Relaxed point defects in Nd3HoO6 (R-3)

Each is one defect in a periodic cell, named by the atoms that it adds and removes. Nearby atoms may have rearranged, and its site needn't be the most stable one. Unless it was free, the lattice is the bulk crystal's, which may come from another functional.

Ho in place of one O atom (Ho7Nd18O35, charge -4, atomic moments summing to 0.6 μB), loosely relaxed in r2SCAN:
60
Lattice="4.9775 -8.6212 0 -4.9775 -8.6212 0 0 0 -11.5858" pbc="T T T"
Ho -0.019 -0.064 -11.48
O -1.193 -12.81 -10.751
O 1.974 -11.686 -10.794
O -0.7 -9.616 -10.762
Nd 0.966 -7.996 -10.312
Nd -2.404 -5.387 -10.277
O -3.828 -7.251 -10.182
Nd 1.547 -3.728 -10.1
O 0.668 -1.588 -9.985
O 3.346 -8.373 -9.858
Ho 0.101 -11.347 -9.551
Nd -0.785 -14.755 -9.525
O -0.994 -7.078 -9.366
O -0.621 -4.198 -9.299
O 1.802 -6.042 -9.189
Nd 3.458 -10.685 -9.108
Nd -2.482 -8.88 -9.111
O 0.836 -13.327 -8.708
O -1.908 -11.146 -8.596
O 1.303 -9.633 -8.512
Ho -0.014 -5.756 -7.834
Ho 2.709 -8.004 -7.506
O 3.783 -9.919 -6.962
O -2.848 -8.854 -6.835
O 0.72 -7.428 -6.571
O 1.038 -4.288 -6.61
O -1.738 -5.563 -6.531
Nd 0.967 -13.728 -6.382
Nd -2.369 -11.138 -6.336
Nd 1.485 -9.879 -5.705
Ho -4.835 -8.705 -5.42
O -1.129 -12.893 -5.302
Nd -1.391 -7.632 -5.276
O 3.019 -7.967 -5.196
Nd 2.136 -5.839 -5.161
Nd -0.916 -3.543 -5.231
O -0.779 -9.951 -5.045
O 1.712 -12.155 -4.821
O -3.67 -6.9 -4.783
O 0.948 -2.105 -4.786
Ho -0.146 -11.681 -3.751
O -1.365 -7.417 -2.949
O 2.082 -6.038 -2.898
O -0.736 -3.837 -2.947
O 1.063 -10.157 -2.596
Nd 2.74 -8.363 -2.646
Nd -3.619 -6.798 -2.456
Nd 0.826 -2.111 -2.478
O 0.504 -13.19 -2.257
O -1.799 -11.289 -2.318
Ho -0.022 -5.784 -2.044
Nd 2.436 -11.85 -1.562
Nd -0.924 -9.22 -1.491
Nd -1.63 -13.476 -1.341
O 3.837 -10.021 -1.183
O -3.237 -8.882 -1.175
O -0.747 -15.653 -1.141
O 0.774 -7.623 -0.935
O -1.985 -5.486 -0.904
O 1.12 -4.262 -0.701

One interstitial Ho atom (Ho17Nd48O96, charge +3), loosely relaxed in r2SCAN:
161
Lattice="9.9549 5.7475 7.7239 -9.9549 5.7475 7.7239 0 -11.4949 7.7239" pbc="T T T"
Ho 0 -0.001 0.069
O 0.59 -1.531 1.751
O -1.619 0.253 1.752
O 1.031 1.275 1.753
Ho 0.002 0 3.385
O -1.096 -1.445 4.625
O 1.801 -0.226 4.624
O -0.704 1.671 4.624
O 1.037 -4.376 5.278
Nd 2.504 -2.556 5.291
Nd -3.465 -0.89 5.292
O -4.308 1.292 5.28
O 3.274 3.086 5.28
Nd 0.963 3.445 5.292
Nd -0.938 -3.468 6.313
O -3.245 -3.062 6.269
O 4.275 -1.28 6.27
Ho 0 0 6.299
Nd 3.474 0.922 6.313
Nd -2.534 2.548 6.313
O -1.027 4.341 6.271
O 0.806 -1.863 6.977
O -2.016 0.235 6.978
O 1.212 1.629 6.977
Ho 4.945 -2.891 7.727
Ho -4.975 -2.837 7.727
Ho 0.032 5.727 7.728
O -1.215 -7.214 8.481
O 6.857 2.553 8.481
O -5.637 4.659 8.48
O 1.989 -5.991 8.583
O -0.788 -3.878 8.562
O -6.181 1.273 8.583
O 3.754 1.256 8.563
O -2.963 2.621 8.563
O 4.195 4.716 8.583
Nd -3.537 -6.574 9.117
Nd 7.463 0.222 9.117
Nd -3.923 6.349 9.117
Nd 2.53 -8.271 9.211
O -4.359 -4.423 9.167
O 3.277 -2.65 9.199
O 6.011 -1.564 9.166
O -3.932 -1.513 9.199
Nd -8.426 1.944 9.213
O 0.658 4.162 9.2
O -1.649 5.987 9.168
Nd 5.899 6.325 9.211
Nd 0.954 -2.309 9.267
Nd -2.475 0.328 9.268
Nd 1.524 1.98 9.268
Ho 0.013 -5.659 9.653
Ho -4.906 2.818 9.653
Ho 4.897 2.84 9.654
Nd -1.051 -8.877 10.006
Nd 8.215 3.527 10.007
Nd -7.16 5.349 10.003
O -3.312 -8.785 10.096
O 9.265 1.522 10.096
O -5.95 7.261 10.095
O 4.321 -7.054 10.157
Nd 3.483 -4.841 10.176
Nd -2.542 -3.191 10.165
O -1.062 -1.354 10.184
Nd -5.931 -0.595 10.177
Nd 4.037 -0.606 10.165
O -8.267 -0.217 10.158
O 1.705 -0.246 10.183
O -0.639 1.597 10.183
Nd -1.491 3.798 10.165
Nd 2.452 5.436 10.176
O 3.949 7.268 10.157
O -1.993 -5.525 10.73
O 5.784 1.035 10.731
O -3.787 4.488 10.731
O 0.724 -7.525 10.756
O 1.212 -4.148 10.79
O -4.196 1.025 10.79
O -6.877 3.136 10.755
O 2.988 3.124 10.79
O 6.156 4.39 10.755
Ho -4.977 -8.594 11.585
Ho 0.002 0 11.632
Ho 9.932 -0.015 11.585
Ho -4.952 8.607 11.584
O -6.217 -4.458 12.444
O 6.97 -3.156 12.444
O -3.002 -3.123 12.429
O 4.206 -1.04 12.429
O -1.202 4.161 12.429
O -0.752 7.613 12.444
O 3.8 -4.485 12.454
O -5.783 -1.049 12.454
O 1.985 5.532 12.454
O -3.886 -7.279 13.031
O 6.055 -7.273 13.016
Nd -2.416 -5.416 13.013
O -9.324 -1.607 13.016
O 0.656 -1.602 13.042
O -1.713 0.234 13.042
O 8.248 0.272 13.033
Nd 5.899 0.613 13.012
O 1.06 1.368 13.042
Nd -3.48 4.801 13.013
O -4.359 7.005 13.031
O 3.272 8.88 13.016
Nd 7.506 -5.425 13.076
Nd -8.449 -3.788 13.077
Nd 1.537 -3.79 13.072
Nd -4.05 0.563 13.071
Nd 2.515 3.225 13.072
Nd 0.946 9.211 13.076
Ho -4.976 -2.872 13.536
Ho 4.977 -2.874 13.536
Ho 0.002 5.746 13.536
Nd -5.875 -6.308 13.955
Nd 4.056 -6.345 14.019
O 1.72 -6.027 14.002
O -0.629 -4.173 14.019
Nd -1.508 -1.97 14.02
Nd 8.401 -1.935 13.956
Nd -7.521 -0.339 14.018
Nd 2.462 -0.321 14.021
O -6.078 1.524 14.002
O 3.931 1.54 14.019
Nd -0.95 2.293 14.021
O -3.298 2.631 14.019
O 4.359 4.503 14.003
Nd 3.468 6.684 14.019
Nd -2.524 8.243 13.955
O -8.236 -5.986 14.2
O 9.302 -4.141 14.197
O -1.064 10.127 14.196
O -4.159 -4.718 14.583
O 3.016 -2.621 14.638
O -3.776 -1.3 14.638
O 6.166 -1.246 14.583
O 0.764 3.922 14.639
O -2.004 5.962 14.583
O 5.786 -4.728 14.668
O -6.986 -2.645 14.668
O 1.203 7.373 14.669
O -1.185 -1.6 16.297
O 1.979 -0.228 16.298
O -0.792 1.826 16.297
O 1.088 -4.385 16.872
Nd 2.531 -2.517 16.907
Nd -3.444 -0.933 16.906
O -4.341 1.251 16.872
O 3.255 3.134 16.872
Nd 0.915 3.448 16.907
Ho 0.001 0 17.396
Nd -0.889 -3.44 17.877
O -3.231 -3.124 17.899
O 4.322 -1.237 17.9
Nd 3.426 0.949 17.877
Nd -2.535 2.492 17.877
O -1.088 4.359 17.901
O 0.794 -1.821 18.522
O -1.974 0.224 18.521
O 1.182 1.597 18.522
